Relaxed structures: Zn0.625Cd0.375Se/MgS0.5625Se0.4375 on Zn0.75Cd0.25Se(001)

Each layer is strained to the substrate's lattice, and an alloy is one quasirandom cell.

Bulk MgS0.5625Se0.4375, strained in its (001) plane (16 Mg, 9 S and 7 Se atoms), relaxed in r2SCAN+rVV10:
32
Lattice="8.1515 0 0 0 8.1515 0 0 0 11.5602" pbc="T T T"
Mg 0.069 0.062 0.734
Mg 4.019 0.002 0.802
Mg 0.002 4.014 0.786
Mg 4.073 4.082 0.86
S 2.02 0.021 2.208
Se 6.141 0.021 2.218
S 2.014 4.057 2.202
S 6.137 4.058 2.216
Mg 1.97 6.112 3.539
Mg 2.037 2.04 3.603
Mg 6.176 6.055 3.644
Mg 6.119 2.099 3.703
S 4.042 2.036 5.025
S 0.039 2.051 5.033
S 0.036 6.108 5.041
Se 4.037 6.097 5.04
Mg 0.067 0.008 6.41
Mg 0.069 4.075 6.423
Mg 4.013 0.061 6.479
Mg 3.994 3.992 6.485
S 2.017 0.025 7.91
Se 6.138 0.031 7.898
S 2.012 4.047 7.915
Se 6.129 4.048 7.894
Mg 1.97 2.041 9.348
Mg 2.034 6.108 9.261
Mg 6.115 6.114 9.377
Mg 6.178 2.042 9.469
S 0.034 2.051 10.866
Se 4.041 2.057 10.863
Se 0.035 6.101 10.857
Se 4.041 6.102 10.855

A superlattice of the two layers (7 Cd, 24 Mg, 15 S, 33 Se and 17 Zn atoms), relaxed in r2SCAN:
96
Lattice="8.1515 0 0 0 8.1515 0 0 0 35.0298" pbc="T T T"
Zn 8.146 0.005 0.667
Zn 4.089 0.055 0.702
Zn 0.005 4.072 0.698
Cd 4.081 4.031 0.769
Se 2.029 0.014 2.074
Se 6.132 0.013 2.11
Se 1.907 4.072 2.232
Se 6.253 4.072 2.253
Zn 1.997 1.993 3.547
Zn 2.006 6.165 3.525
Zn 6.172 1.998 3.592
Zn 6.162 6.161 3.571
Se 4.06 2.035 4.877
Se 4.059 6.121 4.87
Se 0.035 1.925 5.027
Se 0.035 6.235 5.005
Cd 0.061 4.087 6.549
Cd 3.992 4.08 6.547
Cd 3.997 0 6.558
Zn 0.051 8.149 6.553
Se 6.219 0 7.959
Se 6.102 4.078 8.1
Se 1.908 0 8.197
Se 2.026 4.078 8.335
Zn 1.987 1.998 9.685
Cd 6.162 1.989 9.676
Zn 1.987 6.156 9.685
Cd 6.162 6.165 9.678
Se 3.971 1.904 11.129
Se 3.971 6.249 11.127
Se 0.102 2.033 11.28
Se 0.102 6.12 11.28
Cd 4.056 4.078 12.609
Zn 0.039 0 12.69
Zn 0.042 4.077 12.678
Zn 4.033 8.151 12.673
Se 6.107 8.15 14.049
Se 6.209 4.079 14.128
Se 2.043 8.148 14.134
Se 1.959 4.079 14.19
Zn 2.035 2.031 15.537
Zn 6.125 2.019 15.496
Zn 6.133 6.135 15.505
Zn 2.028 6.12 15.554
Se 8.146 2.032 16.92
Se 4.089 2.051 16.906
Se 4.09 6.101 16.912
Se 8.145 6.118 16.945
Mg 4.029 0.002 18.435
Mg 0.049 0.013 18.454
Mg 4.092 4.075 18.493
Mg 8.138 4.06 18.482
S 2.04 0.013 19.881
Se 6.114 0.014 19.921
S 2.033 4.063 19.862
S 6.122 4.062 19.911
Mg 1.986 6.108 21.24
Mg 2.04 2.044 21.29
Mg 6.114 2.1 21.404
Mg 6.169 6.051 21.353
S 0.041 2.048 22.733
S 4.037 2.048 22.739
S 0.041 6.104 22.741
Se 4.037 6.104 22.764
Mg 0.067 0.004 24.127
Mg 0.076 4.072 24.141
Mg 4.01 0.074 24.205
Mg 4.004 4.001 24.218
S 2.014 0.024 25.639
Se 6.138 0.023 25.631
Se 6.138 4.05 25.628
S 2.016 4.051 25.639
Mg 2.04 6.106 27.004
Mg 1.973 2.046 27.077
Mg 6.112 6.11 27.136
Mg 6.177 2.039 27.207
S 0.041 2.058 28.598
Se 4.035 2.053 28.614
Se 0.042 6.085 28.603
Se 4.035 6.093 28.618
Mg 0.083 0.064 30.017
Mg 4.001 0 30.132
Mg 0.019 4.002 30.112
Mg 4.061 4.069 30.199
S 1.994 0.021 31.544
Se 6.163 0.02 31.501
S 6.145 4.046 31.54
S 2.009 4.047 31.577
Mg 1.937 6.122 32.912
Mg 6.217 6.064 32.942
Mg 2.012 2.019 32.994
Mg 6.141 2.075 33.022
S 4.074 1.945 34.333
Se 4.074 6.204 34.309
S 0.005 2.053 34.437
S 0.006 6.099 34.437
